Relaxed crystal structures

KPt2Cu2Sb2 (R-3m), relaxed in r2SCAN:
{"group": "R-3m", "cell": {"a": 4.274, "c": 28.715}, "sites": [["K", "3a", 0, 0, 0], ["Pt", "6c", 0, 0, 0.4509], ["Cu", "6c", 0, 0, 0.1545], ["Sb", "6c", 0, 0, 0.2469]]}

BaCu3Te3 (P4/nmm), relaxed in r2SCAN:
{"group": "P4/nmm", "origin": 2, "cell": {"a": 4.628, "c": 16.38}, "sites": [["Te", "2a", 0.75, 0.25, 0], ["Ba", "2c", 0.25, 0.25, 0.162], ["Te", "2c", 0.25, 0.25, 0.7484], ["Cu", "4f", 0.75, 0.25, 0.338], ["Te", "2c", 0.25, 0.25, 0.4194], ["Cu", "2b", 0.75, 0.25, 0.5]]}

BaCu3Te3 (P63/m), relaxed in r2SCAN:
{"group": "P6_3/m", "cell": {"a": 9.53, "c": 4.301}, "sites": [["Ba", "2d", "2/3", "1/3", 0.25], ["Cu", "6h", 0.1744, 0.0281, 0.25], ["Te", "6h", 0.3122, 0.3613, 0.25]]}

BaCu3TeS2 (Ama2), relaxed in r2SCAN:
{"group": "Ama2", "cell": {"a": 6.705, "b": 13.529, "c": 6.765}, "sites": [["Ba", "4b", 0.25, 0.2171, 0], ["Cu", "4b", 0.25, 0.3905, 0.4315], ["Cu", "8c", 0.0618, 0.0856, 0.4849], ["Te", "4a", 0, 0, 0.1282], ["S", "4b", 0.25, 0.2253, 0.5088], ["S", "4b", 0.25, 0.4397, 0.1162]]}

LaCu3SbS2 (Ama2), relaxed in r2SCAN:
{"group": "Ama2", "cell": {"a": 6.409, "b": 13.421, "c": 6.587}, "sites": [["La", "4b", 0.25, 0.2166, 0], ["Cu", "4b", 0.25, 0.3742, 0.3725], ["Cu", "8c", 0.0606, 0.0895, 0.394], ["Sb", "4a", 0, 0, 0.0488], ["S", "4b", 0.25, 0.2227, 0.5169], ["S", "4b", 0.25, 0.4232, 0.0513]]}

BaAg2CuTe3 (P4/nmm), relaxed in r2SCAN:
{"group": "P4/nmm", "origin": 2, "cell": {"a": 4.723, "c": 17.325}, "sites": [["Te", "2a", 0.75, 0.25, 0], ["Ba", "2c", 0.25, 0.25, 0.1493], ["Te", "2c", 0.25, 0.25, 0.7685], ["Ag", "4f", 0.75, 0.25, 0.3304], ["Te", "2c", 0.25, 0.25, 0.4286], ["Cu", "2b", 0.75, 0.25, 0.5]]}

BaAg2CuTe3 (P21/m), relaxed in r2SCAN:
{"group": "P2_1/m", "cell": {"a": 4.766, "b": 4.632, "c": 17.514, "beta": 90.94}, "sites": [["Ag", "2e", 0.1625, 0.25, 0.3296], ["Ag", "2e", 0.2147, 0.25, 0.672], ["Ba", "2e", 0.7594, 0.25, 0.1478], ["Cu", "2e", 0.1232, 0.25, 0.5154], ["Te", "2e", 0.25, 0.25, 0.0006], ["Te", "2e", 0.6824, 0.25, 0.4273], ["Te", "2e", 0.7266, 0.25, 0.7677]]}

BaAg2CuTe3 (C2/m), relaxed in r2SCAN:
{"group": "I2/m", "cell": {"a": 4.76, "b": 4.633, "c": 35.053, "beta": 90.94}, "sites": [["Te", "2b", 0, 0.5, 0], ["Te", "2d", 0.5, 0, 0], ["Ba", "4i", 0.0096, 0, 0.0734], ["Te", "4i", 0.023, 0, 0.616], ["Ag", "4i", 0.4127, 0, 0.1648], ["Ag", "4i", 0.5342, 0, 0.6639], ["Te", "4i", 0.9325, 0, 0.2136], ["Cu", "4i", 0.6274, 0, 0.7422]]}

BaCuAu2Te3 (P21/m), relaxed in r2SCAN:
{"group": "P2_1/m", "cell": {"a": 5.326, "b": 4.55, "c": 18.274, "beta": 90.95}, "sites": [["Te", "2e", 0.2508, 0.25, 0.0018], ["Ba", "2e", 0.7621, 0.25, 0.1417], ["Te", "2e", 0.7338, 0.25, 0.8087], ["Au", "2e", 0.034, 0.25, 0.6971], ["Au", "2e", 0.5297, 0.25, 0.6733], ["Te", "2e", 0.2089, 0.25, 0.5601], ["Cu", "2e", 0.6268, 0.25, 0.4882]]}

BaAg2CuSe3 (P21/m), relaxed in r2SCAN:
{"group": "P2_1/m", "cell": {"a": 4.391, "b": 4.36, "c": 17.041, "beta": 89.28}, "sites": [["Ag", "2e", 0.1905, 0.25, 0.3284], ["Ag", "2e", 0.2673, 0.25, 0.672], ["Ba", "2e", 0.7429, 0.25, 0.1428], ["Cu", "2e", 0.1601, 0.25, 0.5068], ["Se", "2e", 0.2499, 0.25, 0.0002], ["Se", "2e", 0.691, 0.25, 0.4308], ["Se", "2e", 0.7567, 0.25, 0.7722]]}

BaAg2CuTe3 (Pm), relaxed in r2SCAN:
{"group": "Pm", "cell": {"a": 4.587, "b": 4.555, "c": 18.689, "beta": 90.71}, "sites": [["Ag", "1a", 0, 0, 0], ["Ag", "1a", 0.0102, 0, 0.6076], ["Ag", "1b", 0.3936, 0.5, 0.9953], ["Ag", "1b", 0.5307, 0.5, 0.6069], ["Ba", "1a", 0.519, 0, 0.4318], ["Ba", "1b", 0.0059, 0.5, 0.8027], ["Cu", "1a", 0.0712, 0, 0.1545], ["Cu", "1b", 0.3966, 0.5, 0.1605], ["Te", "1a", 0.0193, 0, 0.2905], ["Te", "1a", 0.4894, 0, 0.9039], ["Te", "1a", 0.5179, 0, 0.7031], ["Te", "1b", 0.0247, 0.5, 0.5102], ["Te", "1b", 0.5249, 0.5, 0.2924], ["Te", "1b", 0.9038, 0.5, 0.0962]]}

BaAg2CuTe3 (C2/m), relaxed in PBEsol:
{"group": "I2/m", "cell": {"a": 4.682, "b": 4.589, "c": 33.781, "beta": 90.48}, "sites": [["Te", "2b", 0, 0.5, 0], ["Te", "2d", 0.5, 0, 0], ["Ba", "4i", 0.0055, 0, 0.0753], ["Te", "4i", 0.0185, 0, 0.6156], ["Ag", "4i", 0.4093, 0, 0.1649], ["Ag", "4i", 0.5279, 0, 0.6648], ["Te", "4i", 0.9184, 0, 0.2145], ["Cu", "4i", 0.6112, 0, 0.7455]]}
